Relaxed surfaces of TaTi4N5 (P63/mmc)

Miller indices refer to the conventional cell with roughly a = 3.0 Å, c = 25.2 Å. A slab's termination, or an adsorbate's site, needn't be the most stable one. Unless it was free, the lattice is the bulk crystal's, which may come from another functional.

A (10-13) slab (50 N, 10 Ta and 40 Ti atoms), relaxed in r2SCAN with the first 67 atoms held:
100
Lattice="2.9871 0 0 1.4935 26.2875 0 0 0 31.815" pbc="T T F"
N 1.494 6.847 11.886
Ti 1.494 13.175 12.036
N 1.494 25.074 12.103
N 2.987 22.469 12.2
N 1.494 19.864 12.298
Ti 2.987 5.476 12.364
N 2.987 17.252 12.393
N 2.987 11.803 12.514
N 1.494 3.981 12.805
Ti 1.494 10.388 12.98
Ta 2.987 2.435 13.23
Ti 2.987 25.937 13.272
N 2.987 8.943 13.436
Ti 1.494 23.405 13.392
Ti 2.987 20.77 13.48
Ta 2.987 15.452 13.642
Ti 1.494 18.237 13.6
Ti 1.494 7.499 13.892
N 1.494 13.906 14.067
N 2.987 6.084 14.357
N 2.987 0.635 14.479
Ti 2.987 12.411 14.507
N 2.987 24.31 14.574
N 1.494 21.705 14.672
Ti 1.494 4.712 14.836
N 2.987 19.1 14.769
N 1.494 16.488 14.865
N 1.494 11.039 14.986
N 2.987 3.217 15.277
Ti 2.987 9.624 15.451
Ta 1.494 1.671 15.702
Ti 1.494 25.173 15.743
N 1.494 8.18 15.908
Ti 2.987 22.641 15.863
Ti 1.494 20.006 15.952
Ta 1.494 14.688 16.113
Ti 2.987 17.474 16.072
Ti 2.987 6.735 16.364
N 2.987 13.142 16.538
N 1.494 5.32 16.829
Ti 1.494 11.647 16.979
N 1.494 23.547 17.046
N 2.987 26.159 16.95
N 2.987 20.942 17.143
N 1.494 18.337 17.241
Ti 2.987 3.948 17.308
N 2.987 15.724 17.336
N 2.987 10.276 17.458
N 1.494 2.453 17.748
Ti 1.494 8.861 17.923
Ta 2.987 0.908 18.173
Ti 2.987 24.409 18.215
Ti 1.494 21.877 18.335
N 2.987 7.416 18.379
Ti 2.987 19.242 18.423
Ti 1.494 16.71 18.543
Ta 2.987 13.924 18.585
Ti 1.494 5.971 18.835
N 1.494 12.378 19.01
N 2.987 4.556 19.301
N 1.494 25.395 19.422
Ti 2.987 10.884 19.451
N 2.987 22.783 19.517
N 1.494 20.178 19.615
N 2.987 17.573 19.712
Ti 1.494 3.184 19.779
N 1.494 9.512 19.929
N 2.987 18.648 7.721
Ti 1.494 19.443 8.643
Ta 2.987 16.921 8.831
N 1.494 15.393 9.061
Ti 2.987 13.972 9.676
N 2.987 20.613 9.803
N 1.494 12.545 9.963
N 1.494 17.96 9.991
Ti 2.987 11.169 10.612
N 1.494 9.685 10.917
Ti 1.494 21.443 10.924
Ti 2.987 24.106 11.14
Ta 1.494 16.189 11.209
Ti 2.987 18.975 11.175
Ti 2.987 8.332 11.546
N 2.987 14.652 11.579
N 2.987 1.709 20.238
Ti 2.987 8.028 20.269
Ta 1.494 0.172 20.61
Ti 1.494 23.671 20.632
N 1.494 6.675 20.898
Ti 1.494 18.631 20.853
Ti 2.987 21.086 21.022
Ti 2.987 5.194 21.202
N 2.987 19.353 21.832
N 2.987 24.691 21.821
N 1.494 3.816 21.85
N 1.494 22.09 22.004
Ti 2.987 2.391 22.141
N 1.494 0.972 22.752
Ta 1.494 25.733 22.987
Ti 2.987 23.229 23.19
N 1.494 24.011 24.112

A (10-17) slab (50 N, 10 Ta and 40 Ti atoms), relaxed in r2SCAN with the first 36 atoms held:
100
Lattice="2.9871 0 0 1.4935 30.963 0 0 0 24.8006" pbc="T T F"
N 1.494 29.084 10.538
N 2.987 1.131 10.582
Ti 1.494 2.62 10.593
N 2.987 4.135 10.622
Ti 1.494 8.592 10.646
Ti 2.987 30.641 10.598
Ti 1.494 5.65 10.651
N 2.987 7.139 10.662
N 2.987 10.149 10.706
Ta 1.494 11.75 10.797
N 2.987 16.36 10.932
Ti 1.494 20.879 11.001
N 2.987 25.378 11.056
Ti 2.987 14.403 11.647
N 1.494 18.86 11.671
Ti 2.987 23.317 11.695
N 2.987 12.341 12.287
Ti 1.494 16.841 12.341
N 2.987 21.36 12.41
Ta 1.494 25.97 12.545
N 2.987 27.571 12.636
Ti 2.987 1.107 12.691
N 1.494 2.622 12.72
Ti 2.987 4.137 12.749
Ti 2.987 7.079 12.745
Ti 1.494 29.128 12.696
N 2.987 30.581 12.68
N 1.494 5.626 12.76
N 1.494 8.636 12.804
Ta 2.987 10.237 12.895
N 1.494 14.847 13.03
Ti 2.987 19.366 13.099
N 1.494 23.865 13.154
Ti 1.494 12.89 13.745
N 2.987 17.347 13.769
Ti 1.494 21.804 13.794
Ti 2.987 17.196 7.621
N 1.494 21.76 7.62
Ti 2.987 26.447 7.708
N 2.987 15.314 8.154
Ti 1.494 19.964 8.216
N 2.987 24.54 8.293
N 2.987 30.636 8.337
N 1.494 2.67 8.436
Ta 1.494 29.078 8.447
N 1.494 5.658 8.47
N 1.494 8.699 8.493
N 1.494 11.712 8.545
Ti 2.987 1.174 8.573
Ti 2.987 4.177 8.625
Ti 2.987 22.462 8.621
Ti 2.987 7.16 8.653
Ti 2.987 10.142 8.684
Ta 2.987 13.287 8.8
N 1.494 17.819 8.808
N 1.494 26.926 8.994
Ti 1.494 15.811 9.515
N 2.987 20.363 9.54
Ti 1.494 24.844 9.582
N 1.494 13.833 10.229
Ti 2.987 18.319 10.217
N 1.494 22.884 10.253
Ta 2.987 27.477 10.473
N 1.494 10.819 14.411
Ti 2.987 15.39 14.5
N 1.494 19.874 14.556
Ta 2.987 24.477 14.606
N 1.494 26.066 14.743
N 2.987 1.094 14.83
Ti 1.494 2.606 14.827
N 2.987 7.095 14.832
Ti 2.987 27.638 14.785
N 1.494 29.077 14.767
Ti 2.987 30.545 14.809
N 2.987 4.093 14.852
Ti 1.494 5.556 14.896
Ta 1.494 8.722 14.973
N 2.987 13.349 15.131
Ti 1.494 17.891 15.149
N 2.987 22.375 15.203
N 1.494 15.875 15.892
Ti 2.987 11.11 16.119
Ti 2.987 20.28 16.211
N 2.987 9.172 16.443
Ti 1.494 13.693 16.491
N 2.987 18.28 16.535
Ta 1.494 22.979 16.599
Ti 1.494 26.084 16.748
Ti 2.987 1.064 16.823
Ti 1.494 29.047 16.784
Ti 2.987 4.078 16.869
Ta 2.987 7.08 16.867
N 2.987 24.519 16.87
N 2.987 27.519 16.946
N 1.494 2.558 16.989
N 2.987 30.553 16.979
N 1.494 5.55 17.129
N 1.494 11.899 17.059
Ti 2.987 16.431 17.093
N 1.494 21.06 17.186

A (20-23) slab (90 N, 18 Ta and 72 Ti atoms), relaxed in r2SCAN with the first 119 atoms held:
180
Lattice="2.9871 0 0 1.4935 50.8275 0 0 0 31.3045" pbc="T T F"
Ta 1.494 30.368 11.718
Ti 2.987 48.148 11.847
N 1.494 21.468 12.088
N 2.987 16.227 12.15
Ti 2.987 27.618 12.165
N 2.987 39.137 12.2
N 1.494 11.226 12.25
N 1.494 34.142 12.301
Ti 1.494 45.661 12.335
N 1.494 0.983 12.413
N 2.987 18.898 12.563
Ti 1.494 25.131 12.653
Ti 1.494 14.813 12.804
Ta 2.987 42.911 12.783
Ti 2.987 9.863 12.912
Ti 1.494 37.805 12.867
N 1.494 49.248 12.889
Ta 1.494 4.757 12.996
Ti 2.987 32.855 12.974
Ti 2.987 22.537 13.125
N 1.494 28.769 13.216
Ti 2.987 2.007 13.444
N 1.494 41.443 13.429
N 2.987 46.685 13.366
N 2.987 13.525 13.478
N 2.987 36.442 13.529
N 1.494 8.531 13.579
Ti 1.494 20.049 13.613
N 1.494 31.441 13.628
N 2.987 26.199 13.691
N 1.494 44.115 13.841
Ti 2.987 50.347 13.932
Ti 1.494 12.194 14.145
Ta 2.987 17.299 14.061
Ti 2.987 40.029 14.083
N 1.494 23.636 14.168
Ti 1.494 35.079 14.19
Ti 2.987 7.244 14.253
Ta 2.987 29.973 14.274
Ti 1.494 47.753 14.404
N 1.494 3.158 14.494
N 2.987 21.073 14.644
N 1.494 15.832 14.707
Ti 1.494 27.223 14.722
N 2.987 10.831 14.807
N 1.494 38.742 14.756
N 1.494 5.829 14.907
N 2.987 33.747 14.857
Ti 2.987 45.266 14.892
N 2.987 0.588 14.969
N 1.494 18.503 15.12
Ti 2.987 24.736 15.21
Ta 1.494 42.516 15.339
Ti 2.987 14.418 15.361
Ti 2.987 37.41 15.423
N 2.987 48.853 15.446
Ti 1.494 9.468 15.469
Ti 1.494 32.46 15.531
Ta 2.987 4.362 15.552
Ti 1.494 22.142 15.682
N 2.987 28.374 15.772
N 1.494 46.29 15.922
Ti 1.494 1.612 16
N 1.494 13.13 16.035
N 2.987 41.048 15.985
N 2.987 8.136 16.136
N 1.494 36.047 16.085
Ti 2.987 19.654 16.17
N 1.494 25.804 16.248
N 2.987 31.046 16.185
N 2.987 43.72 16.398
Ti 1.494 49.952 16.488
Ta 1.494 16.904 16.618
Ti 1.494 39.634 16.639
Ti 2.987 11.799 16.701
N 2.987 23.241 16.724
Ti 2.987 34.684 16.747
Ti 1.494 6.849 16.809
Ta 1.494 29.578 16.831
Ti 2.987 47.358 16.96
N 2.987 2.763 17.05
N 1.494 20.678 17.201
N 2.987 15.437 17.264
Ti 2.987 26.828 17.278
N 2.987 38.347 17.313
N 1.494 10.436 17.363
N 1.494 33.352 17.414
Ti 1.494 44.871 17.448
N 1.494 0.193 17.526
N 2.987 5.434 17.463
N 2.987 18.108 17.676
Ti 1.494 24.341 17.767
Ti 1.494 14.023 17.918
Ta 2.987 42.121 17.896
Ti 2.987 9.073 18.025
Ti 1.494 37.015 17.98
N 1.494 48.458 18.002
Ta 1.494 3.967 18.109
Ti 2.987 32.065 18.087
Ti 2.987 21.747 18.238
N 1.494 27.979 18.329
N 1.494 40.653 18.542
N 2.987 45.895 18.479
Ti 2.987 1.217 18.557
N 2.987 12.735 18.591
N 2.987 35.652 18.642
N 1.494 7.741 18.692
Ti 1.494 19.259 18.727
N 1.494 30.651 18.741
N 2.987 25.409 18.804
Ti 2.987 49.557 19.045
Ti 2.987 39.239 19.196
Ti 1.494 11.404 19.258
N 1.494 22.846 19.281
Ti 1.494 34.289 19.304
Ti 2.987 6.454 19.366
Ta 2.987 29.183 19.387
Ti 1.494 46.963 19.517
N 1.494 2.368 19.607
N 2.987 19.587 7.733
Ta 2.987 43.653 7.894
N 1.494 42.206 8.31
Ti 1.494 20.513 8.524
N 1.494 44.913 8.723
Ta 2.987 18.049 9.089
Ti 2.987 40.858 9.111
N 1.494 16.576 9.54
N 2.987 21.837 9.5
N 1.494 39.49 9.574
Ti 2.987 45.977 9.898
N 1.494 19.25 10.079
Ti 2.987 25.508 10.304
Ta 1.494 43.291 10.278
Ti 2.987 15.259 10.361
Ti 2.987 38.221 10.415
Ti 1.494 22.823 10.488
N 1.494 47.121 10.744
N 1.494 13.888 10.844
N 1.494 36.809 10.938
N 2.987 41.824 10.877
Ti 2.987 20.428 11.099
N 1.494 26.621 11.077
N 2.987 44.507 11.287
Ta 1.494 17.68 11.549
Ti 1.494 40.411 11.542
N 2.987 24.026 11.565
Ti 1.494 50.738 11.587
Ti 2.987 12.639 11.683
Ti 2.987 35.538 11.754
N 2.987 20.17 19.773
Ti 1.494 26.455 19.781
N 1.494 5.058 20.013
N 2.987 10.108 19.995
N 2.987 32.976 19.958
N 1.494 37.991 19.954
N 1.494 50.635 20.02
N 2.987 47.882 20.27
Ti 2.987 36.562 20.424
Ti 1.494 8.683 20.468
Ti 2.987 23.908 20.496
Ti 1.494 31.684 20.598
Ti 1.494 21.461 20.726
Ta 2.987 3.56 20.838
N 2.987 27.599 20.861
Ti 1.494 1.011 21.058
N 2.987 7.445 21.242
N 1.494 35.311 21.229
N 1.494 25.025 21.33
N 2.987 30.29 21.272
N 2.987 22.306 21.576
Ti 2.987 33.903 21.728
Ti 1.494 5.945 21.807
N 2.987 1.872 21.908
Ta 1.494 28.806 22.092
Ti 2.987 26.274 22.336
N 2.987 4.863 22.355
N 1.494 32.674 22.499
Ti 2.987 31.178 23.065
N 1.494 27.117 23.179
N 1.494 30.106 23.617

A (10-10) slab (40 N, 8 Ta and 32 Ti atoms), relaxed in r2SCAN:
80
Lattice="2.9871 0 0 0 25.1158 0 0 0 26.1098" pbc="T T F"
Ta 1.494 18.837 7.652
N 0 17.484 8.296
N 0 20.19 8.296
N 0 2.623 8.525
N 0 9.935 8.525
Ti 0 13.791 8.516
Ti 0 23.883 8.516
N 1.494 12.625 9.13
Ti 1.494 16.297 9.144
Ti 1.494 21.377 9.144
N 1.494 25.049 9.13
Ti 1.494 3.572 9.232
Ti 1.494 8.986 9.232
Ti 0 1.216 9.888
Ti 0 11.342 9.888
N 0 15.044 10.032
N 0 22.629 10.032
N 0 4.938 10.06
N 0 7.62 10.06
Ta 0 18.837 10.131
Ta 1.494 6.279 10.817
N 1.494 2.457 10.874
N 1.494 10.101 10.874
N 1.494 17.484 10.925
N 1.494 20.189 10.925
Ti 1.494 13.818 10.952
Ti 1.494 23.856 10.952
N 0 0.005 11.753
Ti 0 3.668 11.771
Ti 0 8.89 11.771
N 0 12.553 11.753
Ti 0 16.173 11.756
Ti 0 21.501 11.756
Ti 1.494 1.22 12.603
N 1.494 4.928 12.596
N 1.494 7.63 12.596
Ti 1.494 11.338 12.603
N 1.494 15.013 12.655
Ta 1.494 18.837 12.704
N 1.494 22.66 12.655
Ta 0 6.279 13.406
N 0 2.456 13.455
N 0 10.102 13.455
Ti 0 13.778 13.507
N 0 17.486 13.513
N 0 20.188 13.513
Ti 0 23.896 13.507
Ti 1.494 16.226 14.338
Ti 1.494 21.448 14.338
Ti 1.494 3.615 14.354
Ti 1.494 8.943 14.354
N 1.494 12.563 14.357
N 1.494 25.111 14.357
Ti 0 1.26 15.158
N 0 4.926 15.184
N 0 7.632 15.184
Ti 0 11.298 15.158
N 0 15.015 15.236
N 0 22.658 15.236
Ta 0 18.837 15.293
Ta 1.494 6.279 15.979
N 1.494 17.496 16.05
N 1.494 20.178 16.05
N 1.494 2.486 16.078
N 1.494 10.072 16.078
Ti 1.494 13.774 16.221
Ti 1.494 23.9 16.221
Ti 0 16.13 16.878
Ti 0 21.543 16.878
N 0 0.067 16.98
Ti 0 3.739 16.965
Ti 0 8.819 16.965
N 0 12.491 16.98
Ti 1.494 1.233 17.593
Ti 1.494 11.325 17.593
N 1.494 15.181 17.585
N 1.494 22.493 17.585
N 1.494 4.926 17.814
N 1.494 7.632 17.814
Ta 0 6.279 18.458

A (10-17) slab (100 N, 20 Ta and 80 Ti atoms), relaxed in r2SCAN with the first 80 atoms held:
200
Lattice="5.9741 0 0 1.4935 30.963 0 0 0 26.1554" pbc="T T F"
Ti 1.494 20.879 11.001
Ti 4.481 20.879 11.001
N 2.987 25.378 11.056
N 5.974 25.378 11.056
Ti 2.987 14.403 11.647
Ti 5.974 14.403 11.647
N 1.494 18.86 11.671
N 4.481 18.86 11.671
Ti 2.987 23.317 11.695
Ti 5.974 23.317 11.695
N 2.987 12.341 12.287
N 5.974 12.341 12.287
Ti 1.494 16.841 12.341
Ti 4.481 16.841 12.341
N 2.987 21.36 12.41
N 5.974 21.36 12.41
Ta 1.494 25.97 12.545
Ta 4.481 25.97 12.545
N 2.987 27.571 12.636
N 5.974 27.571 12.636
Ti 2.987 1.107 12.691
Ti 5.974 1.107 12.691
N 1.494 2.622 12.72
N 4.481 2.622 12.72
Ti 2.987 4.137 12.749
Ti 5.974 4.137 12.749
Ti 2.987 7.079 12.745
Ti 5.974 7.079 12.745
Ti 1.494 29.128 12.696
Ti 4.481 29.128 12.696
N 2.987 30.581 12.68
N 5.974 30.581 12.68
N 1.494 5.626 12.76
N 4.481 5.626 12.76
N 1.494 8.636 12.804
N 4.481 8.636 12.804
Ta 2.987 10.237 12.895
Ta 5.974 10.237 12.895
N 1.494 14.847 13.03
N 4.481 14.847 13.03
Ti 2.987 19.366 13.099
Ti 5.974 19.366 13.099
N 1.494 23.865 13.154
N 4.481 23.865 13.154
Ti 1.494 12.89 13.745
Ti 4.481 12.89 13.745
N 2.987 17.347 13.769
N 5.974 17.347 13.769
Ti 1.494 21.804 13.794
Ti 4.481 21.804 13.794
N 1.494 10.829 14.385
N 4.481 10.829 14.385
Ti 2.987 15.328 14.44
Ti 5.974 15.328 14.44
N 1.494 19.847 14.509
N 4.481 19.847 14.509
Ta 2.987 24.457 14.644
Ta 5.974 24.457 14.644
N 1.494 26.058 14.735
N 4.481 26.058 14.735
N 2.987 1.109 14.819
N 5.974 1.109 14.819
Ti 1.494 2.624 14.848
Ti 4.481 2.624 14.848
Ti 1.494 5.566 14.843
Ti 4.481 5.566 14.843
Ti 2.987 27.615 14.794
Ti 5.974 27.615 14.794
N 1.494 29.068 14.779
N 4.481 29.068 14.779
Ti 2.987 30.557 14.789
Ti 5.974 30.557 14.789
N 2.987 4.113 14.858
N 5.974 4.113 14.858
N 2.987 7.123 14.903
N 5.974 7.123 14.903
Ta 1.494 8.724 14.993
Ta 4.481 8.724 14.993
N 2.987 13.334 15.128
N 5.974 13.334 15.128
Ti 5.924 17.201 7.726
N 1.525 21.777 7.684
Ti 5.977 26.482 7.827
N 5.976 15.342 8.126
N 5.972 24.57 8.281
N 2.988 30.656 8.314
N 1.493 2.692 8.431
Ti 1.435 19.991 8.368
N 5.974 30.661 8.36
N 4.481 2.688 8.456
N 1.491 5.666 8.463
N 4.481 5.662 8.464
N 1.492 8.696 8.491
N 4.479 8.695 8.491
N 1.471 11.693 8.55
Ta 1.474 29.125 8.494
Ta 4.501 29.121 8.492
Ti 2.974 1.191 8.574
Ti 5.988 1.193 8.574
Ti 2.986 4.185 8.62
Ti 5.975 4.185 8.619
N 4.496 11.695 8.556
Ti 2.987 7.167 8.658
Ti 5.972 7.168 8.653
Ti 2.982 10.121 8.686
Ti 5.973 10.159 8.676
Ta 5.97 13.308 8.777
N 4.521 17.736 8.846
N 1.448 17.874 8.757
Ta 2.982 13.161 8.87
Ti 6.11 22.533 8.853
N 4.48 26.942 8.941
N 1.5 26.959 8.938
Ti 2.902 22.309 8.962
Ti 4.463 15.802 9.546
Ti 1.479 15.871 9.54
N 2.94 20.379 9.577
N 6.003 20.404 9.578
Ti 1.473 24.941 9.638
Ti 4.487 24.875 9.606
Ti 3.014 18.303 10.117
N 1.478 13.835 10.235
N 4.497 13.815 10.247
Ti 5.947 18.394 10.291
N 1.499 22.908 10.28
N 4.487 22.881 10.257
Ta 2.991 27.459 10.417
Ta 5.974 27.494 10.487
N 2.988 1.147 10.589
N 5.973 1.148 10.589
Ti 1.494 2.63 10.61
Ti 4.48 2.632 10.612
N 2.986 4.151 10.613
N 5.974 4.151 10.611
Ti 1.494 5.67 10.638
Ti 4.48 5.668 10.633
N 1.502 29.091 10.561
N 4.475 29.09 10.558
Ti 2.987 30.653 10.554
Ti 5.975 30.658 10.558
N 2.987 7.141 10.671
N 5.974 7.141 10.665
Ti 1.493 8.582 10.652
Ti 4.479 8.584 10.653
N 2.986 10.155 10.69
N 5.973 10.156 10.688
Ta 1.485 11.746 10.82
Ta 4.489 11.743 10.824
N 5.971 16.338 10.926
N 2.988 16.361 10.918
Ti 1.499 17.884 15.073
N 2.982 22.375 15.218
N 5.983 22.376 15.219
Ti 4.454 17.874 15.254
Ti 3.017 11.309 15.796
N 1.484 15.842 15.889
N 4.464 15.883 15.913
Ti 5.964 11.4 16.001
Ti 5.927 20.391 16.039
Ti 3.064 20.408 16.058
N 2.979 9.272 16.468
N 6.007 9.29 16.472
Ti 1.533 13.746 16.507
Ti 4.48 13.883 16.473
N 2.948 18.348 16.586
N 6.011 18.347 16.579
Ta 1.498 22.912 16.644
Ta 4.483 22.996 16.64
Ti 2.989 1.072 16.817
Ti 5.973 1.071 16.816
Ti 1.492 26.058 16.755
Ti 4.48 26.091 16.76
Ti 1.494 29.042 16.782
Ti 4.48 29.05 16.782
Ti 3.004 4.057 16.859
Ti 5.957 4.062 16.858
N 2.982 24.509 16.898
N 5.982 24.507 16.898
N 2.987 27.517 16.949
N 5.975 27.514 16.949
N 1.494 2.569 16.993
N 4.481 2.565 17.021
N 1.495 5.519 16.966
Ta 2.948 7.134 17.043
Ta 6.024 7.146 17.042
N 5.975 30.55 16.968
N 2.987 30.553 16.968
N 4.484 5.582 17.097
N 4.453 11.927 17.216
Ti 6.077 16.446 17.197
N 4.494 21.043 17.168
N 1.536 11.76 17.323
Ti 2.843 16.188 17.335
N 1.506 20.857 17.28
Ti 1.524 9.633 17.687
Ti 1.527 18.806 17.75
N 2.973 14.262 17.907
Ti 3.05 12.421 18.349
N 1.502 7.834 18.35
N 1.457 16.979 18.461
